Relaxed structures: P21/m TaS3(10-2) on Pm-3m TmIn3(100)

2 cells of TaS3(10-2) on 6 of TmIn3(100), with [010] along [011]; the film is strained by −3.8% and −4.8% in the plane and +3.4% along its normal. The learned potential PET-MAD placed the film on the substrate, for up to three pairs of terminations. DFT then relaxed up to 6 Å on each side of the interface, with the rest of the substrate held and the rest of the film rigid, and the same atoms of each slab alone.

The interface (54 In, 72 S, 24 Ta and 18 Tm atoms), relaxed in r2SCAN+rVV10:
168
Lattice="4.5543 4.5543 0 -13.6629 13.6629 0 0 0 43.2" pbc="T T F"
In 0.006 2.274 6.668
In -2.274 4.551 6.667
In 2.28 4.551 6.667
In -4.548 6.828 6.668
In 0.006 6.828 6.668
In -6.828 9.106 6.667
In -2.274 9.106 6.667
In -9.102 11.382 6.668
In -4.548 11.382 6.668
In -11.383 13.66 6.667
In -6.828 13.66 6.667
In -9.102 15.936 6.668
In -2.277 2.278 9.016
In 2.277 2.278 9.016
In -6.831 6.832 9.016
In -2.277 6.832 9.016
In -11.386 11.387 9.016
In -6.831 11.387 9.016
Tm 0 4.553 9.156
Tm 4.555 4.553 9.156
Tm -4.554 9.107 9.156
Tm 0 9.107 9.156
Tm -9.108 13.661 9.156
Tm -4.554 13.661 9.156
In 0 2.277 11.421
In -2.277 4.554 11.421
In 2.277 4.554 11.421
In -4.554 6.831 11.421
In 0 6.831 11.421
In -6.831 9.109 11.421
In -2.277 9.109 11.421
In -9.109 11.386 11.421
In -4.554 11.386 11.421
In -11.386 13.663 11.421
In -6.831 13.663 11.421
In -9.109 15.94 11.421
In 2.237 2.318 13.645
Tm -0.009 0.01 13.698
In -2.28 2.28 13.699
Tm -4.54 4.54 13.705
Tm -0.014 4.569 13.703
In -6.799 6.8 13.694
In -2.272 6.827 13.676
Tm -9.1 9.1 13.68
Tm -4.548 9.102 13.734
In -11.39 11.39 13.748
In -6.833 11.387 13.728
Tm -9.124 13.678 13.67
In -0.022 2.288 16.035
In -2.264 4.544 16.024
In 2.268 4.577 16.035
In -4.481 6.791 16.029
In 0.012 6.819 16.024
In -6.818 8.984 16.012
In -2.236 9.036 16.029
In -9.075 11.367 15.999
In -4.428 11.373 16.012
In -6.812 13.631 15.999
In -11.42 13.819 15.97
In -9.262 15.975 15.97
In -11.485 11.488 17.907
In -6.685 11.243 18.02
Tm -4.502 4.503 18.244
Tm 0 4.555 18.216
In -6.701 6.702 18.262
Tm -4.479 9.034 18.311
Tm -9.189 13.746 18.344
In -2.27 2.272 18.386
In 2.214 2.342 18.396
In -2.227 6.782 18.423
Tm -13.645 13.647 18.372
Tm -8.884 8.889 18.703
S -9.269 11.4 19.718
S -6.84 13.829 19.718
S -12.794 12.799 20.706
S -7.46 9.642 20.982
S -5.082 12.02 20.982
S -9.462 14.021 21.01
S -4.468 9.028 21.266
S -6.362 6.368 21.38
Ta -7.597 12.156 21.534
Ta -9.885 9.891 21.609
S 2.277 2.282 22.499
Ta -11.306 13.335 22.585
Ta -8.776 15.865 22.585
Ta -6.304 8.382 22.893
Ta -3.822 10.864 22.893
S -3.747 8.307 23.07
S -9.44 11.76 23.13
S -7.2 14 23.13
S -5.977 5.983 23.392
S -6.293 10.853 23.525
S -8.642 8.647 23.631
S -13.494 13.499 23.82
S -10.557 15.117 24.206
S -2.909 5.196 24.353
S -0.631 7.473 24.353
S -12.167 12.172 24.609
S -1.474 3.763 25.125
S 0.802 6.039 25.124
S -6.173 8.45 25.502
S -3.892 10.732 25.502
S -8.731 11.018 25.896
S -6.459 13.29 25.896
S -3.245 7.814 26.144
Ta -3.728 3.739 26.199
S -5.516 5.531 26.177
Ta -1.452 6.017 26.198
Ta -8.534 8.538 26.178
Ta -6.251 10.809 26.155
S 0.117 2.171 26.35
S 2.389 4.444 26.35
S -11.843 14.133 27.738
S -9.566 16.41 27.738
S -8.082 10.36 27.758
S -5.805 12.637 27.758
Ta -4.95 7.248 27.882
Ta -2.672 9.526 27.882
S -2.475 2.492 28.035
S -0.198 4.769 28.035
S -3.102 5.388 27.957
S -0.825 7.665 27.957
Ta -0.629 0.632 28.109
Ta 1.648 2.91 28.109
S -11.164 11.181 28.232
S -8.887 13.458 28.232
S -7.399 7.408 28.25
S -5.122 9.685 28.25
S -5.692 5.71 29.636
S -3.414 7.987 29.636
S -0.068 2.353 29.822
Ta -1.856 4.144 29.782
S 2.209 4.63 29.822
Ta 0.421 6.421 29.782
Ta -10.734 13.026 29.809
Ta -8.457 15.304 29.809
S -10.549 10.563 30.13
S -8.272 12.84 30.13
S -13.091 13.107 30.438
S -10.814 15.384 30.438
S -4.105 4.117 30.874
S -1.828 6.394 30.874
S -7.272 9.572 31.307
S -4.995 11.849 31.307
S -2.675 2.685 31.628
S -0.398 4.962 31.628
S -5.902 8.196 31.988
S -3.625 10.473 31.988
S -10.672 12.964 32.396
S -8.394 15.241 32.396
S 0.433 1.858 32.7
S 2.71 4.135 32.7
Ta -13.039 13.053 33.05
Ta -10.762 15.33 33.05
Ta -8.103 8.124 33.203
S -9.879 9.9 33.179
Ta -5.826 10.401 33.203
S -7.602 12.177 33.179
S 0.987 1.31 34.615
S 3.264 3.587 34.615
Ta -9.427 11.729 34.842
Ta -7.15 14.006 34.842
S -6.94 9.238 34.942
S -4.663 11.515 34.942
S -11.897 11.918 35.087
S -9.62 14.195 35.087
S -9.999 10.015 36.427
S -7.722 12.292 36.427

The strained slab of P21/m TaS3(10-2) alone (72 S and 24 Ta atoms), relaxed in r2SCAN+rVV10:
96
Lattice="4.5543 4.5543 0 -13.6629 13.6629 0 0 0 30.24" pbc="T T F"
S -9.251 11.439 6.795
S -6.876 13.813 6.795
S -7.347 9.67 8.089
S -5.107 11.91 8.089
S -12.441 12.45 8.159
S -9.557 14.119 8.2
Ta -9.792 9.8 8.433
Ta -7.601 12.164 8.402
S -6.607 6.615 8.494
S -4.307 8.869 8.508
Ta -11.138 13.361 9.918
Ta -8.798 15.701 9.918
Ta -6.218 8.508 10.073
Ta -3.946 10.78 10.073
S -9.356 11.647 10.126
S -7.084 13.918 10.126
S -11.31 15.873 10.228
S -6.025 6.034 10.391
S -3.749 8.311 10.42
S -8.591 8.599 10.73
S -6.319 10.882 10.739
S -13.345 13.353 11.191
S -2.922 5.211 11.505
S -0.644 7.488 11.505
S -11.974 11.982 11.825
S -10.319 14.882 11.757
S -1.494 3.784 12.267
S 0.783 6.061 12.266
S -6.168 8.449 12.687
S -3.889 10.729 12.687
S -8.723 11.008 13.027
S -6.448 13.284 13.027
S -5.529 5.545 13.311
S -3.251 7.822 13.313
Ta -8.528 8.534 13.328
Ta -6.249 10.809 13.328
Ta -3.742 3.755 13.352
Ta -1.465 6.032 13.352
S 0.106 2.187 13.504
S 2.376 4.456 13.504
S -8.093 10.373 14.911
S -5.816 12.65 14.911
S -11.854 14.146 14.89
S -9.577 16.424 14.89
Ta -4.961 7.262 15.035
Ta -2.684 9.539 15.035
S -3.113 5.401 15.11
S -0.836 7.678 15.11
S -2.487 2.506 15.187
S -0.21 4.783 15.187
Ta -0.641 0.646 15.262
Ta 1.637 2.923 15.262
S -7.41 7.421 15.403
S -5.133 9.698 15.403
S -11.175 11.194 15.384
S -8.898 13.471 15.384
S -5.703 5.724 16.789
S -3.426 8.001 16.789
Ta -1.867 4.157 16.934
Ta 0.41 6.434 16.934
S -0.08 2.366 16.975
S 2.197 4.643 16.975
Ta -10.745 13.04 16.961
Ta -8.468 15.317 16.961
S -10.561 10.576 17.282
S -8.284 12.853 17.282
S -13.103 13.12 17.59
S -10.825 15.398 17.59
S -4.117 4.131 18.027
S -1.84 6.408 18.027
S -7.283 9.586 18.459
S -5.006 11.863 18.459
S -2.686 2.698 18.78
S -0.409 4.976 18.78
S -5.913 8.21 19.14
S -3.636 10.487 19.14
S -10.683 12.977 19.549
S -8.406 15.254 19.549
S 0.422 1.871 19.852
S 2.699 4.148 19.852
Ta -13.05 13.067 20.202
Ta -10.773 15.344 20.202
S -9.89 9.913 20.331
S -7.613 12.19 20.331
Ta -8.114 8.138 20.356
Ta -5.837 10.415 20.356
S 0.976 1.324 21.767
S 3.253 3.601 21.767
Ta -9.439 11.742 21.994
Ta -7.162 14.02 21.994
S -6.951 9.251 22.094
S -4.674 11.528 22.094
S -11.909 11.931 22.24
S -9.632 14.209 22.24
S -10.01 10.029 23.579
S -7.733 12.306 23.579

The interface (54 In, 72 S, 24 Ta and 18 Tm atoms), relaxed in r2SCAN+rVV10:
168
Lattice="4.5543 4.5543 0 -13.6629 13.6629 0 0 0 40.96" pbc="T T F"
In 2.273 2.277 6.603
In -2.281 6.831 6.603
In 2.273 6.831 6.603
In -6.835 11.386 6.603
In -2.281 11.386 6.603
In -6.835 15.94 6.603
Tm -0.005 4.555 6.745
Tm 4.549 4.555 6.745
Tm -4.559 9.109 6.745
Tm -0.005 9.109 6.745
Tm -9.114 13.663 6.745
Tm -4.559 13.663 6.745
In -0.005 2.279 8.98
In -2.283 4.554 8.982
In 2.272 4.554 8.982
In -4.559 6.833 8.98
In -0.005 6.833 8.98
In -6.837 9.108 8.982
In -2.283 9.108 8.982
In -9.113 11.388 8.98
In -4.559 11.388 8.98
In -11.391 13.662 8.982
In -6.837 13.662 8.982
In -9.113 15.942 8.98
Tm 0 0 11.318
In -2.277 2.277 11.318
In 2.277 2.277 11.318
Tm -4.554 4.554 11.318
Tm 0 4.554 11.318
In -6.831 6.831 11.318
In -2.277 6.831 11.318
Tm -9.109 9.109 11.318
Tm -4.554 9.109 11.318
In -11.386 11.386 11.318
In -6.831 11.386 11.318
Tm -9.109 13.663 11.318
In -0.005 2.283 13.617
In -2.279 4.571 13.571
In 2.272 4.56 13.618
In -4.536 6.843 13.561
In -0.016 6.834 13.571
In -6.831 9.144 13.609
In -2.288 9.091 13.561
In -9.07 11.398 13.604
In -4.589 11.387 13.609
In -6.843 13.625 13.604
In -11.382 13.681 13.599
In -9.126 15.937 13.599
Tm -4.567 4.568 15.746
In -6.788 6.79 15.744
In -11.39 11.392 15.704
Tm -0.031 4.587 15.837
Tm -9.117 9.12 15.823
Tm -0.006 0.007 15.897
In -2.347 2.349 15.884
In -2.288 6.843 15.929
Tm -4.551 9.108 15.851
Tm -9.113 13.669 15.935
In 2.279 2.277 15.982
In -6.849 11.406 16.183
In -0.083 2.336 18.117
In 2.219 4.638 18.117
In -6.753 8.907 18.141
In -4.349 11.311 18.141
In -9.356 11.45 18.226
In -6.893 13.913 18.226
In -2.333 4.571 18.322
In -4.553 6.769 18.261
In -0.016 6.888 18.319
In -2.213 9.11 18.262
In -11.457 13.64 18.257
In -9.084 16.012 18.256
S -7.904 10.216 20.209
S -5.653 12.467 20.21
S -0.098 2.381 20.657
S 2.18 4.659 20.657
S -11.468 13.762 20.817
S -9.199 16.03 20.817
S -6.213 8.504 21.263
S -3.94 10.777 21.264
Ta -0.119 0.127 21.736
Ta 2.152 2.41 21.746
Ta -8.66 8.669 22.031
S -10.508 10.517 21.976
S -8.231 12.794 21.976
Ta -6.378 10.941 22.053
S -4.827 7.111 22.194
S -2.547 9.39 22.194
S 0.624 1.66 23.455
S 2.903 3.938 23.455
S -3.191 5.476 23.581
S -0.913 7.754 23.581
Ta -9.944 12.229 23.696
S -12.386 12.394 23.659
Ta -7.666 14.507 23.696
S -10.107 14.669 23.665
S -8.08 10.361 23.782
S -5.797 12.643 23.782
S -7.45 7.459 23.957
S -5.169 9.733 23.961
S -2.451 2.459 24.104
S -0.175 4.738 24.103
Ta -5.628 5.637 24.115
Ta -3.35 7.913 24.115
S -10.734 10.743 25.476
S -8.453 13.017 25.474
Ta -2.074 4.359 25.655
Ta 0.204 6.637 25.655
Ta -6.854 9.139 25.684
Ta -4.575 11.417 25.684
S -5.071 7.357 25.785
S -2.793 9.634 25.785
S -1.896 1.904 26.018
S 0.382 4.181 26.017
S -4.449 4.457 26.269
S -2.172 6.734 26.269
S -9.095 9.107 26.744
S -6.818 11.385 26.744
S 1.137 1.153 27.056
S 3.414 3.43 27.056
S -7.672 7.679 27.519
S -5.395 9.956 27.519
S -11.106 13.391 27.834
S -8.829 15.668 27.834
S -2.094 4.378 28.273
S 0.183 6.655 28.273
S -4.645 6.928 28.543
S -2.368 9.205 28.543
S -1.452 1.463 28.917
S 0.825 3.74 28.917
Ta -4.462 4.468 28.882
Ta -2.185 6.745 28.882
Ta -13.335 13.345 28.933
Ta -11.058 15.622 28.933
S -9.316 11.606 29.023
S -7.039 13.883 29.023
S -4.041 6.326 30.449
S -1.764 8.603 30.449
Ta -0.908 3.196 30.629
Ta 1.369 5.474 30.629
S 0.998 1.29 30.693
S 3.275 3.567 30.693
S -12.005 12.017 30.71
S -9.728 14.294 30.71
Ta -10.123 10.138 30.772
Ta -7.846 12.415 30.772
S -3.368 3.38 30.934
S -1.09 5.657 30.934
S -7.653 9.94 30.876
S -5.376 12.217 30.876
S -7.004 7.014 31.454
S -4.727 9.292 31.454
S -1.638 1.647 32.368
S 0.639 3.924 32.368
S -9.526 11.816 32.505
Ta -11.343 13.63 32.466
S -7.248 14.094 32.505
Ta -9.066 15.907 32.466
Ta -6.661 8.95 32.989
Ta -4.384 11.227 32.989
S -6.453 6.458 33.361
S -4.175 8.735 33.361
S -13.565 13.574 33.612
S -11.288 15.851 33.612
S -8.758 8.766 34.082
S -6.481 11.043 34.082
S -12.146 12.157 34.304
S -9.869 14.435 34.304

The strained slab of P21/m TaS3(10-2) alone (72 S and 24 Ta atoms), relaxed in r2SCAN+rVV10:
96
Lattice="4.5543 4.5543 0 -13.6629 13.6629 0 0 0 28" pbc="T T F"
S -8.018 10.307 6.968
S -5.741 12.584 6.968
S -11.358 13.647 7.218
S -9.081 15.924 7.218
S -6.604 8.894 7.689
S -4.327 11.171 7.689
S -0.037 2.326 7.865
S 2.24 4.603 7.865
Ta -13.485 13.498 8.287
Ta -11.208 15.775 8.287
S -10.643 10.656 8.738
S -8.366 12.933 8.738
Ta -8.837 8.849 8.812
Ta -6.559 11.126 8.812
S -4.899 7.187 8.953
S -2.622 9.464 8.953
S 0.477 1.812 9.785
S 2.754 4.089 9.785
S -3.163 5.45 10.356
S -0.886 7.728 10.356
Ta -10.06 12.35 10.441
S -12.534 12.546 10.429
Ta -7.783 14.627 10.441
S -10.257 14.823 10.429
S -7.52 7.532 10.606
S -5.243 9.809 10.606
S -8.186 10.476 10.566
S -5.909 12.753 10.566
Ta -5.622 5.633 10.692
Ta -3.345 7.91 10.692
S -2.468 2.478 10.845
S -0.191 4.756 10.845
S -10.853 10.865 12.205
S -8.575 13.142 12.205
Ta -2.08 4.367 12.399
Ta 0.198 6.644 12.399
S -5.085 7.373 12.404
Ta -6.87 9.159 12.362
S -2.808 9.65 12.404
Ta -4.593 11.437 12.362
S -1.891 1.901 12.748
S 0.386 4.178 12.748
S -4.459 4.468 12.997
S -2.182 6.745 12.997
S -9.1 9.115 13.457
S -6.823 11.392 13.457
S 1.132 1.161 13.769
S 3.409 3.438 13.769
S -7.677 7.686 14.232
S -5.4 9.964 14.232
S -11.111 13.398 14.547
S -8.834 15.675 14.547
S -2.099 4.385 14.986
S 0.178 6.663 14.986
S -4.65 6.935 15.256
S -2.373 9.212 15.256
S -1.457 1.47 15.63
S 0.82 3.747 15.63
Ta -4.467 4.475 15.595
Ta -2.19 6.752 15.595
Ta -13.34 13.352 15.646
Ta -11.063 15.629 15.646
S -9.321 11.614 15.736
S -7.044 13.891 15.736
S -4.046 6.333 17.162
S -1.769 8.61 17.162
Ta -0.913 3.204 17.342
Ta 1.364 5.481 17.342
S 0.993 1.297 17.406
S 3.27 3.574 17.406
S -12.01 12.024 17.423
S -9.733 14.301 17.423
Ta -10.128 10.145 17.485
Ta -7.851 12.422 17.485
S -3.372 3.387 17.647
S -1.095 5.664 17.647
S -7.658 9.947 17.589
S -5.381 12.224 17.589
S -7.009 7.022 18.167
S -4.732 9.299 18.167
S -1.643 1.654 19.081
S 0.634 3.931 19.081
S -9.531 11.824 19.218
Ta -11.348 13.638 19.179
S -7.253 14.101 19.218
Ta -9.071 15.915 19.179
Ta -6.666 8.957 19.702
Ta -4.389 11.235 19.702
S -6.458 6.465 20.074
S -4.18 8.743 20.074
S -13.57 13.582 20.325
S -11.293 15.859 20.325
S -8.763 8.773 20.795
S -6.486 11.05 20.795
S -12.151 12.165 21.017
S -9.874 14.442 21.017

The interface (54 In, 72 S, 24 Ta and 18 Tm atoms), relaxed in r2SCAN+rVV10:
168
Lattice="4.5543 4.5543 0 -13.6629 13.6629 0 0 0 44.8" pbc="T T F"
In 2.273 2.277 7.252
In -2.281 6.831 7.252
In 2.273 6.831 7.252
In -6.835 11.386 7.252
In -2.281 11.386 7.252
In -6.835 15.94 7.252
Tm -0.005 4.555 7.394
Tm 4.549 4.555 7.394
Tm -4.559 9.109 7.394
Tm -0.005 9.109 7.394
Tm -9.114 13.663 7.394
Tm -4.559 13.663 7.394
In -0.005 2.279 9.63
In -2.283 4.554 9.632
In 2.272 4.554 9.632
In -4.559 6.833 9.63
In -0.005 6.833 9.63
In -6.837 9.108 9.632
In -2.283 9.108 9.632
In -9.113 11.388 9.63
In -4.559 11.388 9.63
In -11.391 13.662 9.632
In -6.837 13.662 9.632
In -9.113 15.942 9.63
Tm 0 0 11.968
In -2.277 2.277 11.968
In 2.277 2.277 11.968
Tm -4.554 4.554 11.968
Tm 0 4.554 11.968
In -6.831 6.831 11.968
In -2.277 6.831 11.968
Tm -9.109 9.109 11.968
Tm -4.554 9.109 11.968
In -11.386 11.386 11.968
In -6.831 11.386 11.968
Tm -9.109 13.663 11.968
In -0.006 2.272 14.244
In -2.271 4.52 14.223
In 2.282 4.561 14.244
In 0.035 6.826 14.223
In -9.138 11.39 14.239
In -11.393 13.659 14.244
In -6.835 13.693 14.24
In -9.105 15.948 14.244
In -4.595 6.841 14.271
In -6.848 9.095 14.275
In -2.286 9.15 14.271
In -4.541 11.403 14.275
In -2.211 6.767 16.371
In -6.907 11.463 16.448
Tm -0.005 0.005 16.473
Tm -4.536 4.538 16.495
Tm 0.02 4.536 16.463
Tm -4.587 9.144 16.501
Tm -9.139 13.694 16.452
In -2.267 2.268 16.616
In 2.27 2.285 16.568
Tm -9.127 9.128 16.555
In -11.398 11.399 16.608
In -6.857 6.859 16.849
In -4.312 6.734 18.747
In -2.175 8.869 18.747
In -11.417 13.708 18.933
In -9.153 15.971 18.931
In 0.027 2.278 18.973
In -2.216 4.535 18.976
In 2.278 4.529 18.975
In 0.023 6.772 18.975
In -6.985 9.394 18.959
In -9.202 11.494 19.019
In -4.839 11.541 18.96
In -6.94 13.756 19.018
S -5.676 7.838 20.715
S -3.274 10.239 20.715
S -9.056 9.067 21.853
S -3.804 6.125 22.035
S -1.56 8.368 22.035
S -5.93 10.495 22.081
S -3.031 3.042 22.441
S -0.728 5.293 22.446
Ta -6.222 6.232 22.51
Ta -4.058 8.623 22.465
Ta -7.715 9.807 23.703
Ta -5.241 12.281 23.703
S -7.818 12.383 23.714
Ta -2.666 4.967 24.006
Ta -0.402 7.231 24.006
S -5.881 8.144 24.069
S -3.579 10.446 24.069
S -2.492 2.503 24.379
S -0.209 4.774 24.392
S -5.057 5.068 24.659
S -2.797 7.362 24.65
S -9.911 9.921 24.952
S 0.599 1.693 25.433
S 2.876 3.971 25.433
S -6.969 11.535 25.399
S -8.566 8.577 25.694
S -11.628 13.921 26.207
S -9.35 16.198 26.207
S -2.653 4.941 26.613
S -0.377 7.217 26.613
S -5.214 7.499 26.956
S -2.935 9.777 26.956
S -2.012 2.032 27.24
S 0.266 4.308 27.241
Ta -0.223 0.238 27.277
Ta 2.055 2.515 27.277
Ta -5.015 5.024 27.258
Ta -2.739 7.301 27.255
S -10.043 12.336 27.424
S -7.771 14.609 27.424
S -4.582 6.864 28.835
S -2.305 9.142 28.835
S -8.343 10.638 28.814
S -6.065 12.915 28.814
S 0.398 1.892 29.034
Ta -1.449 3.753 28.959
S 2.676 4.17 29.034
Ta 0.828 6.03 28.959
S -12.638 12.66 29.112
S -10.361 14.937 29.112
Ta -10.792 10.8 29.186
Ta -8.515 13.077 29.186
S -3.898 3.913 29.327
S -1.621 6.19 29.327
S -7.663 7.685 29.308
S -5.386 9.963 29.308
S -2.191 2.215 30.713
S 0.086 4.492 30.713
Ta -7.233 9.531 30.885
Ta -4.956 11.808 30.885
S -10.231 12.52 30.899
Ta -12.018 14.312 30.859
S -7.954 14.798 30.899
Ta -9.741 16.589 30.859
S -7.049 7.068 31.206
S -4.772 9.345 31.206
S -9.591 9.612 31.514
S -7.314 11.889 31.514
S -0.605 0.622 31.951
S 1.672 2.899 31.951
S -3.772 6.077 32.384
S -1.494 8.354 32.384
S -12.837 12.853 32.704
S -10.56 15.13 32.704
S -2.402 4.701 33.064
S -0.125 6.978 33.064
S -7.171 9.469 33.473
S -4.894 11.746 33.473
S -9.729 12.025 33.776
S -7.452 14.303 33.776
Ta -9.538 9.558 34.126
Ta -7.261 11.835 34.126
Ta -4.602 4.629 34.28
S -6.379 6.405 34.255
Ta -2.325 6.906 34.28
S -4.101 8.682 34.255
S -9.175 11.478 35.691
S -6.898 13.755 35.691
Ta -5.927 8.234 35.918
Ta -3.65 10.511 35.918
S -3.439 5.743 36.019
S -1.162 8.02 36.019
S -8.397 8.423 36.164
S -6.12 10.7 36.164
S -6.499 6.52 37.504
S -4.222 8.797 37.504
